Relaxed surfaces of YUO4 (P4/mmm)

Miller indices refer to the conventional cell with roughly a = 3.8 Å, c = 5.3 Å. A slab's termination, or an adsorbate's site, needn't be the most stable one. Unless it was free, the lattice is the bulk crystal's, which may come from another functional.

A (101) slab (16 O, 4 U and 4 Y atoms, net moment 4 μB), relaxed in r2SCAN:
24
Lattice="3.766 0 0 0 6.5395 0 0 0 26.2631" pbc="T T F"
O 0 0.18 7.658
O 1.883 3.075 7.717
U 1.883 1.12 8.486
Y 0 4.329 8.52
O 1.883 5.517 9.224
O 0 2.14 9.315
O 1.883 1.019 10.829
O 0 4.44 10.789
Y 0 2.185 11.591
U 1.883 5.47 11.585
O 0 6.486 12.342
O 1.883 3.366 12.367
O 0 2.289 13.921
O 1.883 5.408 13.896
Y 0 0.049 14.672
U 1.883 3.305 14.678
O 1.883 1.216 15.435
O 0 4.335 15.474
O 0 0.095 16.948
O 1.883 3.257 17.039
Y 0 4.446 17.743
U 1.883 1.115 17.777
O 1.883 5.699 18.546
O 0 2.055 18.605

A (100) slab (24 O, 6 U and 6 Y atoms, net moment 6 μB), relaxed in r2SCAN:
36
Lattice="3.766 0 0 0 10.6924 0 0 0 26.7181" pbc="T T F"
O 1.883 3.952 7.889
O 1.883 6.741 7.889
Y 0 5.346 8.099
O 0 1.525 9.213
O 0 9.168 9.213
U 1.883 2.687 9.54
U 1.883 8.006 9.54
O 0 4.008 9.834
O 0 6.685 9.834
Y 0 0 11.091
O 1.883 1.372 11.159
O 1.883 9.321 11.159
O 1.883 3.963 11.716
O 1.883 6.73 11.716
Y 0 5.346 11.753
O 0 1.403 13.063
O 0 9.289 13.063
U 1.883 2.673 13.359
U 1.883 8.019 13.359
O 0 3.943 13.655
O 0 6.749 13.655
Y 0 0 14.965
O 1.883 1.384 15.002
O 1.883 9.309 15.002
O 1.883 3.975 15.559
Y 0 5.346 15.627
O 1.883 6.718 15.559
O 0 1.338 16.884
O 0 9.354 16.884
U 1.883 2.659 17.179
U 1.883 8.033 17.179
O 0 3.822 17.505
O 0 6.871 17.505
Y 0 0 18.619
O 1.883 1.394 18.829
O 1.883 9.298 18.829
